Relaxed surfaces of Mg3PbO (Pm-3m)

Miller indices refer to the conventional cell with roughly a = 4.4 Å. A slab's termination, or an adsorbate's site, needn't be the most stable one. Unless it was free, the lattice is the bulk crystal's, which may come from another functional.

A (210) slab (36 Mg, 12 O and 12 Pb atoms), relaxed in r2SCAN+rVV10:
60
Lattice="8.7202 0 0 0 9.7494 0 0 0 26.1193" pbc="T T F"
Pb 8.659 6.054 6.832
Mg 2.137 1.073 7.534
Mg 8.012 8.97 7.513
Mg 6.848 4.076 8.17
Mg 1.963 4.188 8.238
O 2.57 9.108 8.374
Pb 4.473 2.471 8.49
O 6.367 8.758 8.51
Mg 4.505 9.234 8.489
Mg 1.79 7.325 8.666
Pb 8.694 1.968 9.072
Mg 6.682 6.906 9.216
Mg 4.265 4.966 10.126
Mg 2.102 0.01 10.246
Mg 6.75 0.066 10.167
Mg 0.062 5.045 10.197
O 6.625 4.964 10.212
O 2.127 4.809 10.277
Mg 2.221 2.924 11.049
Mg 6.543 3.021 11.066
Pb 4.356 7.782 11.125
Pb 0.075 7.874 11.218
Mg 4.421 0.996 12.025
O 6.546 1.075 11.987
O 2.278 1.03 12.054
Mg 0.017 1.054 12.124
Mg 2.17 5.857 12.086
Mg 6.593 5.86 12.121
Pb 4.378 3.911 13.027
Mg 6.579 8.774 13.02
Pb 0.018 3.889 13.093
Mg 2.219 8.775 13.1
Mg 2.233 1.94 13.998
Mg 6.53 1.942 14.033
Mg 4.378 6.745 13.995
O 2.186 6.724 14.133
Mg 0.061 6.804 14.094
O 6.638 6.769 14.065
Pb 4.435 9.675 14.901
Pb 8.716 0.018 14.994
Mg 2.183 4.778 15.053
Mg 6.581 4.875 15.07
O 6.488 2.99 15.842
O 2.265 2.836 15.907
Mg 4.422 2.755 15.922
Mg 6.462 7.789 15.874
Mg 8.625 2.833 15.993
Mg 2.389 7.733 15.952
Mg 2.322 0.893 16.903
Pb 4.334 5.832 17.047
Mg 6.15 0.474 17.454
Pb 0.113 5.328 17.629
Mg 0.145 8.315 17.631
O 2.007 8.791 17.609
O 6.93 8.441 17.745
Mg 6.323 3.612 17.881
Mg 2.488 3.724 17.95
Mg 6.497 6.727 18.586
Mg 3.652 8.579 18.607
Pb 4.299 1.746 19.287

A (210) slab (18 Mg, 6 O and 6 Pb atoms), relaxed in r2SCAN+rVV10 with the first 10 atoms held:
30
Lattice="4.3601 0 0 0 9.7494 0 0 0 25.1444" pbc="T T F"
Mg 2.18 2.925 11.11
Pb 0 7.8 11.11
Mg 0 0.975 12.085
O 2.18 0.975 12.085
Mg 2.18 5.85 12.085
Pb 0 3.9 13.06
Mg 2.18 8.774 13.06
Mg 2.18 1.95 14.035
Mg 0 6.825 14.035
O 2.18 6.825 14.035
Pb 0 5.913 6.898
Mg 2.18 0.905 7.494
Mg 2.18 4.079 8.137
Mg 0 8.649 8.147
O 2.18 8.88 8.377
Pb 0 2.04 8.952
Mg 2.18 6.885 8.961
Mg 0 4.961 10.048
O 2.18 4.835 10.217
Mg 2.18 9.689 10.234
Pb 0 0.007 14.985
Mg 2.18 4.877 15.011
O 2.18 2.902 15.908
Mg 0 2.914 15.966
Mg 2.18 7.702 16.068
Mg 2.18 0.963 16.999
Pb 0 5.764 17.121
O 2.18 8.876 17.694
Mg 2.18 3.903 17.848
Mg 0 8.622 17.85

A (111) slab (36 Mg, 12 O and 12 Pb atoms), relaxed in r2SCAN+rVV10:
60
Lattice="6.1661 0 0 0 10.68 0 0 0 29.5237" pbc="T T F"
O 0 10.679 7.652
Pb 0 3.674 8.234
Mg 1.533 0.862 8.302
Mg 4.634 0.862 8.302
Pb 3.083 8.8 8.257
Mg 3.083 3.536 8.42
Mg 0 8.929 8.354
Mg 1.508 6.27 8.508
Mg 4.658 6.27 8.508
O 3.083 1.73 9.511
O 0 7.149 9.755
Mg 1.504 2.66 10.921
Mg 4.663 2.66 10.921
Pb 3.083 5.286 10.913
Mg 1.552 8.061 10.938
Mg 4.614 8.061 10.938
Mg 3.083 10.657 10.873
Pb 0 0.036 11.049
Mg 0 5.326 10.973
O 0 3.572 12.296
O 3.083 8.895 12.289
Pb 3.083 1.783 13.443
Mg 0 1.775 13.516
Mg 1.534 4.439 13.495
Mg 4.632 4.439 13.495
Pb 0 7.123 13.468
Mg 3.083 7.136 13.49
Mg 1.541 9.803 13.509
Mg 4.625 9.803 13.509
O 3.083 5.35 14.657
O 0 10.67 14.866
Mg 1.549 0.901 16.029
Mg 4.618 0.901 16.029
Mg 3.083 3.565 16.007
Mg 1.542 6.216 16.015
Mg 4.624 6.216 16.015
Mg 0 8.884 16.034
Pb 0 3.557 16.081
Pb 3.083 8.897 16.056
O 3.083 1.768 17.228
O 0 7.125 17.235
Pb 3.083 5.304 18.474
Mg 3.083 0.014 18.551
Pb 0 0.054 18.611
Mg 1.58 2.68 18.603
Mg 4.587 2.68 18.603
Mg 1.531 7.959 18.586
Mg 4.635 7.959 18.586
Mg 0 5.363 18.651
O 3.083 8.871 19.768
O 0 3.61 20.013
Mg 1.575 9.75 21.016
Mg 4.591 9.75 21.016
Mg 0 1.804 21.104
Mg 1.551 4.478 21.221
Mg 4.616 4.478 21.221
Mg 3.083 7.091 21.17
Pb 3.083 1.666 21.29
Pb 0 7.22 21.267
O 3.083 5.341 21.871

A (211) slab (18 Mg, 6 O and 6 Pb atoms), relaxed in r2SCAN+rVV10:
30
Lattice="6.1661 0 0 0 7.5519 0 0 0 25.1" pbc="T T F"
Mg 4.954 0.316 7.401
Pb 6.157 2.797 7.949
Mg 3.031 2.732 8.204
Mg 1.38 5.455 8.337
O 5.924 6.499 8.329
Mg 4.627 5.136 9.039
Pb 3.013 0.078 9.669
Mg 0.077 0.118 9.937
O 3.191 3.741 10.008
Mg 1.546 2.647 10.79
Mg 4.677 2.559 10.802
Mg 3.041 5.071 11.58
O 6.158 1.275 11.742
Pb 0.026 5.116 11.698
Mg 4.604 7.521 12.502
Mg 1.521 0.031 12.598
Pb 3.109 2.436 13.402
O 3.075 6.277 13.358
Mg 6.124 2.481 13.52
Mg 4.629 4.905 14.31
Mg 1.594 4.992 14.298
O 0.108 3.811 15.092
Mg 3.16 7.434 15.163
Pb 6.096 7.473 15.43
Mg 1.544 2.416 16.061
O 2.841 1.053 16.771
Mg 4.463 2.097 16.763
Mg 6.114 4.82 16.896
Pb 3.074 4.755 17.151
Mg 1.871 7.236 17.698

A (221) slab (48 Mg, 16 O and 16 Pb atoms), relaxed in r2SCAN+rVV10 with the first 24 atoms held:
80
Lattice="6.1661 0 0 0 18.4982 0 0 0 26.0469" pbc="T T F"
Pb 0 2.055 11.57
Mg 3.083 2.055 11.57
Mg 0 11.304 11.57
Pb 3.083 11.304 11.57
O 3.083 4.111 12.297
Mg 1.542 8.735 12.297
Mg 4.625 8.735 12.297
O 0 13.36 12.297
Mg 1.542 17.984 12.297
Mg 4.625 17.984 12.297
Pb 0 6.166 13.023
Mg 3.083 6.166 13.023
Mg 0 15.415 13.023
Pb 3.083 15.415 13.023
Mg 1.542 3.597 13.75
Mg 4.625 3.597 13.75
O 3.083 8.221 13.75
Mg 1.542 12.846 13.75
Mg 4.625 12.846 13.75
O 0 17.471 13.75
Mg 0 1.028 14.477
Pb 3.083 1.028 14.477
Pb 0 10.277 14.477
Mg 3.083 10.277 14.477
Pb 3.083 17.294 6.941
Mg 0 17.648 7.012
Mg 0 2.693 7.805
Mg 1.423 5.46 8.046
Mg 4.743 5.46 8.046
Mg 1.592 14.931 7.968
Mg 4.575 14.931 7.968
O 0 0.783 8.097
O 3.083 10.435 8.375
Pb 0 12.396 8.408
Pb 3.083 3.015 8.496
Mg 3.083 12.318 8.489
Mg 1.533 9.798 9.234
Mg 4.633 9.798 9.234
Mg 1.581 0.463 9.287
Mg 4.585 0.463 9.287
O 3.083 14.348 9.449
O 0 5.277 9.611
Pb 3.083 7.195 9.899
Pb 0 16.414 10.117
Mg 3.083 16.441 10.093
Mg 0 7.213 10.18
O 0 9.245 10.616
Mg 1.536 4.552 10.821
Mg 4.63 4.552 10.821
Mg 1.525 13.811 10.785
Mg 4.641 13.811 10.785
O 3.083 18.487 10.877
O 0 3.095 15.17
Mg 1.547 17.03 15.226
Mg 4.62 17.03 15.226
Mg 1.558 7.77 15.261
Mg 4.609 7.77 15.261
O 3.083 12.336 15.431
Pb 3.083 5.167 15.929
Mg 3.083 14.368 15.867
Mg 0 5.14 15.954
Pb 0 14.387 16.148
O 3.083 16.304 16.436
O 0 7.234 16.598
Mg 1.502 2.62 16.76
Mg 4.664 2.62 16.76
Mg 1.55 11.783 16.813
Mg 4.616 11.783 16.813
Pb 0 0.068 17.551
Pb 3.083 9.186 17.638
Mg 0 9.263 17.558
O 0 11.146 17.672
O 3.083 2.3 17.95
Mg 1.66 16.122 18
Mg 4.506 16.122 18
Mg 1.491 6.651 18.079
Mg 4.675 6.651 18.079
Mg 3.083 0.39 18.242
Mg 3.083 3.934 19.035
Pb 0 4.288 19.106

A (310) slab (96 Mg, 32 O and 32 Pb atoms), relaxed in r2SCAN+rVV10 with the first 48 atoms held:
160
Lattice="13.7878 0 0 0 17.4403 0 0 0 25.4502" pbc="T T F"
Mg 0.689 2.18 11.346
Mg 7.583 2.18 11.346
Mg 0.689 6.54 11.346
Mg 7.583 6.54 11.346
Mg 0.689 10.9 11.346
Mg 7.583 10.9 11.346
Mg 0.689 15.26 11.346
Mg 7.583 15.26 11.346
Pb 5.515 0 12.036
Mg 12.409 0 12.036
O 12.409 2.18 12.036
Pb 5.515 4.36 12.036
Mg 12.409 4.36 12.036
O 12.409 6.54 12.036
Pb 5.515 8.72 12.036
Mg 12.409 8.72 12.036
O 12.409 10.9 12.036
Pb 5.515 13.08 12.036
Mg 12.409 13.08 12.036
O 12.409 15.26 12.036
Mg 3.447 2.18 12.725
Mg 10.341 2.18 12.725
Mg 3.447 6.54 12.725
Mg 10.341 6.54 12.725
Mg 3.447 10.9 12.725
Mg 10.341 10.9 12.725
Mg 3.447 15.26 12.725
Mg 10.341 15.26 12.725
Pb 1.379 0 13.414
Mg 8.273 0 13.414
O 8.273 2.18 13.414
Pb 1.379 4.36 13.414
Mg 8.273 4.36 13.414
O 8.273 6.54 13.414
Pb 1.379 8.72 13.414
Mg 8.273 8.72 13.414
O 8.273 10.9 13.414
Pb 1.379 13.08 13.414
Mg 8.273 13.08 13.414
O 8.273 15.26 13.414
Mg 6.204 2.18 14.104
Mg 13.098 2.18 14.104
Mg 6.204 6.54 14.104
Mg 13.098 6.54 14.104
Mg 6.204 10.9 14.104
Mg 13.098 10.9 14.104
Mg 6.204 15.26 14.104
Mg 13.098 15.26 14.104
Mg 5.937 6.986 6.808
Mg 5.937 15.706 6.808
Mg 11.509 0.919 7.143
Mg 11.509 9.639 7.143
Mg 12.873 6.786 7.417
Mg 12.873 15.506 7.417
Pb 4.412 4.646 7.637
Pb 4.412 13.367 7.637
Pb 4.084 0.132 7.733
O 7.68 7.044 7.728
Mg 9.596 7.448 7.699
Pb 4.084 8.852 7.733
O 7.68 15.764 7.728
Mg 9.596 16.168 7.699
O 10.899 2.454 8.144
O 11.104 6.256 8.064
O 10.899 11.174 8.144
O 11.104 14.977 8.064
Mg 11.205 4.344 8.227
Mg 11.205 13.064 8.227
Mg 2.262 2.248 8.616
Mg 2.198 6.622 8.629
Mg 2.262 10.969 8.616
Mg 2.198 15.342 8.629
Mg 7.312 5.293 8.68
Mg 7.312 14.014 8.68
Mg 9.073 2.124 8.8
Mg 9.073 10.845 8.8
Pb 0.211 4.394 8.993
Pb 0.211 13.114 8.993
Pb 0.101 0.108 9.134
Mg 7.019 8.528 9.075
Pb 0.101 8.829 9.134
Mg 7.019 17.249 9.075
Mg 5.447 2.428 9.155
Mg 5.447 11.148 9.155
O 7.253 1.768 9.366
O 7.253 10.489 9.366
Mg 11.798 2.107 9.965
Mg 4.777 6.576 10.025
Mg 11.629 6.599 10.036
Mg 11.798 10.828 9.965
Mg 4.777 15.296 10.025
Mg 11.629 15.32 10.036
Mg 2.865 0.138 10.609
Mg 2.849 4.318 10.616
Mg 2.865 8.858 10.609
Mg 2.849 13.039 10.616
O 2.638 2.231 10.701
Pb 9.519 4.422 10.661
O 2.786 6.509 10.709
Pb 9.706 8.665 10.711
O 2.638 10.951 10.701
Pb 9.519 13.142 10.661
O 2.786 15.229 10.709
Pb 9.706 17.385 10.711
O 4.107 2.148 14.741
Pb 10.975 4.305 14.739
O 4.107 10.868 14.741
Pb 10.975 13.025 14.739
Pb 11.163 0.063 14.79
Mg 4.028 4.498 14.842
O 4.256 6.591 14.75
Mg 4.045 8.678 14.834
Pb 11.163 8.783 14.79
Mg 4.028 13.218 14.842
O 4.256 15.311 14.75
Mg 4.045 17.398 14.834
Mg 2.117 2.215 15.426
Mg 9.051 2.239 15.414
Mg 2.117 10.935 15.426
Mg 9.051 10.959 15.414
Mg 8.883 6.468 15.485
Mg 8.883 15.188 15.485
O 13.428 6.128 16.085
O 13.428 14.848 16.085
Pb 6.792 4.468 16.316
Mg 1.444 6.792 16.298
Pb 6.792 13.189 16.316
Mg 1.444 15.512 16.298
Mg 13.664 4.168 16.374
Mg 13.664 12.889 16.374
Pb 6.684 0.033 16.456
Pb 6.684 8.753 16.456
Mg 11.608 6.485 16.651
Mg 11.608 15.206 16.651
Mg 13.371 0.932 16.771
Mg 4.696 2.262 16.821
Mg 4.631 6.609 16.834
Mg 13.371 9.653 16.771
Mg 4.696 10.982 16.821
Mg 4.631 15.329 16.834
Mg 9.477 8.705 17.224
Mg 9.477 17.425 17.224
O 9.782 6.814 17.307
O 9.782 15.534 17.307
O 9.577 1.897 17.386
O 9.577 10.617 17.386
O 13.001 2.684 17.72
Pb 2.808 4.493 17.717
O 13.001 11.404 17.72
Pb 2.808 13.213 17.717
Pb 2.484 0.289 17.818
Mg 11.086 3.087 17.752
Pb 2.484 9.009 17.818
Mg 11.086 11.807 17.752
Mg 7.808 2.427 18.033
Mg 7.808 11.147 18.033
Mg 9.17 5.28 18.309
Mg 9.17 14 18.309
Mg 0.955 2.628 18.643
Mg 0.955 11.348 18.643
